Relaxed surfaces of Co2AlGe (Fm-3m)

Miller indices refer to the conventional cell with roughly a = 5.7 Å. A slab's termination, or an adsorbate's site, needn't be the most stable one. Unless it was free, the lattice is the bulk crystal's, which may come from another functional.

A (110) slab (6 Al, 12 Co and 6 Ge atoms, net moment 8.7 μB), relaxed in r2SCAN:
24
Lattice="4.0214 0 0 0 5.6872 0 0 0 24.0736" pbc="T T F"
Al 0 0 6.928
Ge 0 2.844 6.96
Co 2.011 1.445 7.051
Co 2.011 4.242 7.051
Ge 2.011 0 8.985
Al 2.011 2.844 9.016
Co 0 1.417 9.055
Co 0 4.27 9.055
Al 0 0 11.035
Co 2.011 1.421 11.039
Ge 0 2.844 11.03
Co 2.011 4.266 11.039
Ge 2.011 0 13.043
Co 0 1.423 13.034
Al 2.011 2.844 13.038
Co 0 4.264 13.034
Co 2.011 1.427 15.018
Co 2.011 4.261 15.018
Al 0 0 15.058
Ge 0 2.844 15.088
Co 0 1.398 17.022
Co 0 4.289 17.022
Ge 2.011 0 17.114
Al 2.011 2.844 17.146

A (331) slab (16 Al, 32 Co and 16 Ge atoms, net moment 18.8 μB), relaxed in r2SCAN:
64
Lattice="4.0214 0 0 0 17.529 0 0 0 24.4578" pbc="T T F"
Al 0 17.507 7.089
Co 0 7.216 7.498
Ge 0 14.754 7.532
Co 2.011 16.062 7.54
Ge 2.011 5.869 7.6
Al 2.011 3.163 8.132
Co 0 4.618 8.075
Co 2.011 13.487 8.09
Al 0 12.048 8.16
Co 2.011 10.679 8.649
Co 0 1.863 8.681
Ge 2.011 0.493 8.884
Ge 0 9.275 8.856
Co 2.011 7.861 9.18
Co 0 16.622 9.365
Al 0 6.433 9.719
Al 2.011 15.238 9.703
Co 2.011 5.049 9.971
Co 0 13.855 9.976
Ge 2.011 12.45 10.246
Ge 0 3.701 10.272
Co 2.011 2.31 10.577
Co 0 11.074 10.583
Al 0 0.932 10.919
Al 2.011 9.67 10.862
Co 0 8.31 11.265
Co 2.011 17.086 11.26
Ge 2.011 6.928 11.561
Ge 0 15.678 11.606
Co 2.011 14.287 11.923
Co 0 5.539 11.955
Al 2.011 4.16 12.237
Al 0 12.908 12.221
Co 0 2.781 12.534
Co 2.011 11.529 12.503
Ge 2.011 1.389 12.852
Ge 0 10.14 12.897
Co 2.011 8.758 13.193
Co 0 17.511 13.197
Al 2.011 16.136 13.539
Al 0 7.398 13.596
Co 2.011 5.994 13.874
Co 0 14.757 13.881
Ge 0 4.617 14.212
Ge 2.011 13.366 14.186
Co 2.011 3.213 14.482
Co 0 12.018 14.487
Al 2.011 10.635 14.739
Al 0 1.83 14.755
Co 2.011 0.446 15.092
Co 0 9.207 15.278
Ge 2.011 7.793 15.601
Ge 0 16.574 15.574
Co 0 6.389 15.809
Co 2.011 15.205 15.777
Al 2.011 5.02 16.298
Al 0 13.905 16.326
Co 0 3.581 16.368
Co 2.011 12.45 16.383
Co 0 1.006 16.918
Ge 2.011 2.314 16.926
Ge 0 11.198 16.858
Co 2.011 9.852 16.96
Al 2.011 17.089 17.369

A (111) slab (8 Al, 16 Co and 8 Ge atoms, net moment 10.2 μB), relaxed in r2SCAN with the first 10 atoms held:
32
Lattice="4.0214 0 0 0 6.9653 0 0 0 27.1539" pbc="T T F"
Co 2.011 1.161 11.935
Co 0 4.644 11.935
Ge 0 0 12.756
Ge 2.011 3.483 12.756
Co 0 2.322 13.577
Co 2.011 5.804 13.577
Al 2.011 1.161 14.398
Al 0 4.644 14.398
Co 0 0 15.219
Co 2.011 3.483 15.219
Co 0 4.682 7.268
Al 0 0.155 7.726
Al 2.011 3.285 7.668
Co 2.011 5.727 8.577
Co 0 2.377 8.676
Ge 2.011 1.142 9.379
Ge 0 4.653 9.589
Co 0 0.021 10.25
Co 2.011 3.463 10.279
Al 0 2.308 11.115
Al 2.011 5.819 11.082
Ge 2.011 5.818 16.043
Ge 0 2.308 16.055
Co 2.011 1.127 16.871
Co 0 4.685 16.857
Al 2.011 3.481 17.596
Al 0 0.027 17.824
Co 0 2.385 18.477
Co 2.011 5.817 18.489
Ge 2.011 1.163 19.323
Ge 0 4.683 19.376
Co 2.011 3.441 19.874

A (211) slab (9 Al, 18 Co and 9 Ge atoms, net moment 14.4 μB), relaxed in r2SCAN:
36
Lattice="4.0214 0 0 0 9.8505 0 0 0 23.3071" pbc="T T F"
Al 2.011 3.317 6.966
Ge 2.011 8.245 7
Co 2.011 0.887 7.106
Co 2.011 5.849 7.155
Co 0 2.369 8.14
Ge 0 4.872 8.053
Al 0 9.77 8.06
Co 0 7.296 8.18
Co 2.011 4.091 9.329
Ge 2.011 1.64 9.357
Al 2.011 6.575 9.388
Co 2.011 9.026 9.359
Co 0 0.805 10.493
Al 0 3.272 10.45
Co 0 5.724 10.517
Ge 0 8.197 10.48
Co 2.011 2.459 11.638
Al 2.011 0 11.654
Ge 2.011 4.925 11.654
Co 2.011 7.392 11.669
Ge 0 1.653 12.827
Co 0 4.126 12.79
Co 0 9.045 12.814
Al 0 6.578 12.857
Co 2.011 0.825 13.949
Al 2.011 3.276 13.919
Co 2.011 5.759 13.978
Ge 2.011 8.21 13.95
Co 0 2.555 15.127
Al 0 0.081 15.248
Co 0 7.482 15.167
Ge 0 4.978 15.254
Co 2.011 4.002 16.152
Co 2.011 8.963 16.201
Ge 2.011 1.605 16.307
Al 2.011 6.533 16.341
